Relaxed structures: monolayer antimonene on Nb(110)

The learned potential PET-MAD placed the sheet on the contact. DFT then relaxed the sheet and the contact's outer planes.

The sheet on a slab of the contact (Nb60Sb16), relaxed in r2SCAN+rVV10:
76
Lattice="-2.0353 10.5758 0 -10.1766 -3.5253 0 0 0 25.3272" pbc="T T F"
Nb -9.362 -2.115 7.068
Nb -6.513 -1.88 7.068
Nb -10.584 0.47 7.068
Nb -7.734 0.705 7.068
Nb -4.885 0.94 7.068
Nb -2.035 1.175 7.068
Nb -8.955 3.29 7.068
Nb -6.106 3.525 7.068
Nb -3.256 3.76 7.068
Nb -10.177 5.875 7.068
Nb -7.327 6.11 7.068
Nb -4.478 6.345 7.068
Nb -1.628 6.58 7.068
Nb -5.699 8.931 7.068
Nb -2.849 9.166 7.068
Nb -8.548 -0.705 9.296
Nb -5.699 -0.47 9.296
Nb -2.849 -0.235 9.296
Nb 0 0 9.296
Nb -9.77 1.88 9.296
Nb -6.92 2.115 9.296
Nb -4.071 2.35 9.296
Nb -1.221 2.585 9.296
Nb -10.991 4.465 9.296
Nb -8.141 4.7 9.296
Nb -5.292 4.935 9.296
Nb -2.442 5.17 9.296
Nb -9.362 7.285 9.296
Nb -6.513 7.521 9.296
Nb -3.664 7.756 9.296
Nb -9.362 -2.115 11.632
Nb -6.513 -1.88 11.632
Nb -10.584 0.47 11.632
Nb -7.734 0.705 11.632
Nb -4.885 0.94 11.632
Nb -2.035 1.175 11.632
Nb -8.955 3.29 11.632
Nb -6.106 3.525 11.632
Nb -3.256 3.76 11.632
Nb -10.177 5.875 11.632
Nb -7.327 6.11 11.632
Nb -4.478 6.345 11.632
Nb -1.628 6.58 11.632
Nb -5.699 8.931 11.632
Nb -2.849 9.166 11.632
Nb -9.777 1.87 13.791
Nb -1.18 2.635 13.849
Nb -8.139 4.715 13.795
Nb -6.522 7.466 13.825
Nb -8.526 -0.716 13.93
Nb -2.877 -0.234 13.94
Nb -0.008 0.003 13.934
Nb -6.92 2.114 13.928
Nb -10.999 4.474 13.877
Nb -5.271 4.92 13.925
Nb -2.446 5.189 13.935
Nb -9.377 7.28 13.915
Nb -3.664 7.758 13.936
Nb -5.719 -0.466 14.043
Nb -4.09 2.364 14.054
Sb -1.968 1.459 16.255
Sb -5.969 8.621 16.285
Sb -7.936 -2.034 16.477
Sb -10.02 1.493 16.521
Sb -5.956 1.49 16.51
Sb -3.916 4.955 16.484
Sb -1.828 8.498 16.454
Sb -7.994 4.996 16.552
Sb -3.914 9.713 17.968
Sb -10.066 -0.915 18.051
Sb -5.935 6.232 18.096
Sb -5.905 -0.85 18.174
Sb -3.909 2.613 18.179
Sb -1.897 6.129 18.19
Sb -9.996 6.21 18.202
Sb -7.96 2.642 18.265

The sheet on a slab of the contact (Nb75Sb16), relaxed in r2SCAN+rVV10:
91
Lattice="-2.0353 10.5758 0 -10.1766 -3.5253 0 0 0 27.6652" pbc="T T F"
Nb -8.548 -0.705 7.068
Nb -5.699 -0.47 7.068
Nb -2.849 -0.235 7.068
Nb 0 0 7.068
Nb -9.77 1.88 7.068
Nb -6.92 2.115 7.068
Nb -4.071 2.35 7.068
Nb -1.221 2.585 7.068
Nb -10.991 4.465 7.068
Nb -8.141 4.7 7.068
Nb -5.292 4.935 7.068
Nb -2.442 5.17 7.068
Nb -9.362 7.285 7.068
Nb -6.513 7.521 7.068
Nb -3.664 7.756 7.068
Nb -9.362 -2.115 9.304
Nb -6.513 -1.88 9.304
Nb -10.584 0.47 9.304
Nb -7.734 0.705 9.304
Nb -4.885 0.94 9.304
Nb -2.035 1.175 9.304
Nb -8.955 3.29 9.304
Nb -6.106 3.525 9.304
Nb -3.256 3.76 9.304
Nb -10.177 5.875 9.304
Nb -7.327 6.11 9.304
Nb -4.478 6.345 9.304
Nb -1.628 6.58 9.304
Nb -5.699 8.931 9.304
Nb -2.849 9.166 9.304
Nb -8.548 -0.705 11.644
Nb -5.699 -0.47 11.644
Nb -2.849 -0.235 11.644
Nb 0 0 11.644
Nb -9.77 1.88 11.644
Nb -6.92 2.115 11.644
Nb -4.071 2.35 11.644
Nb -1.221 2.585 11.644
Nb -10.991 4.465 11.644
Nb -8.141 4.7 11.644
Nb -5.292 4.935 11.644
Nb -2.442 5.17 11.644
Nb -9.362 7.285 11.644
Nb -6.513 7.521 11.644
Nb -3.664 7.756 11.644
Nb -9.362 -2.115 13.952
Nb -6.513 -1.88 13.952
Nb -10.584 0.47 13.952
Nb -7.734 0.705 13.952
Nb -4.885 0.94 13.952
Nb -2.035 1.175 13.952
Nb -8.955 3.29 13.952
Nb -6.106 3.525 13.952
Nb -3.256 3.76 13.952
Nb -10.177 5.875 13.952
Nb -7.327 6.11 13.952
Nb -4.478 6.345 13.952
Nb -1.628 6.58 13.952
Nb -5.699 8.931 13.952
Nb -2.849 9.166 13.952
Nb -9.775 1.871 16.132
Nb -8.142 4.707 16.139
Nb -1.194 2.63 16.182
Nb -10.998 4.471 16.226
Nb -6.527 7.479 16.156
Nb -8.535 -0.711 16.269
Nb -2.877 -0.234 16.27
Nb -6.915 2.111 16.256
Nb -5.282 4.923 16.261
Nb -2.442 5.199 16.284
Nb -9.387 7.269 16.262
Nb -3.659 7.758 16.281
Nb -2.04 10.571 16.282
Nb -5.718 -0.472 16.378
Nb -4.086 2.363 16.394
Sb -1.962 1.465 18.601
Sb -5.977 8.581 18.634
Sb -7.939 -2.046 18.816
Sb -5.969 1.481 18.837
Sb -3.931 4.95 18.819
Sb -1.806 8.483 18.807
Sb -10.01 1.485 18.857
Sb -7.984 4.982 18.892
Sb -3.913 9.698 20.284
Sb -10.055 -0.919 20.397
Sb -5.902 -0.858 20.503
Sb -3.921 2.602 20.504
Sb -1.904 6.104 20.526
Sb -5.936 6.203 20.465
Sb -7.958 2.635 20.611
Sb -9.978 6.205 20.552
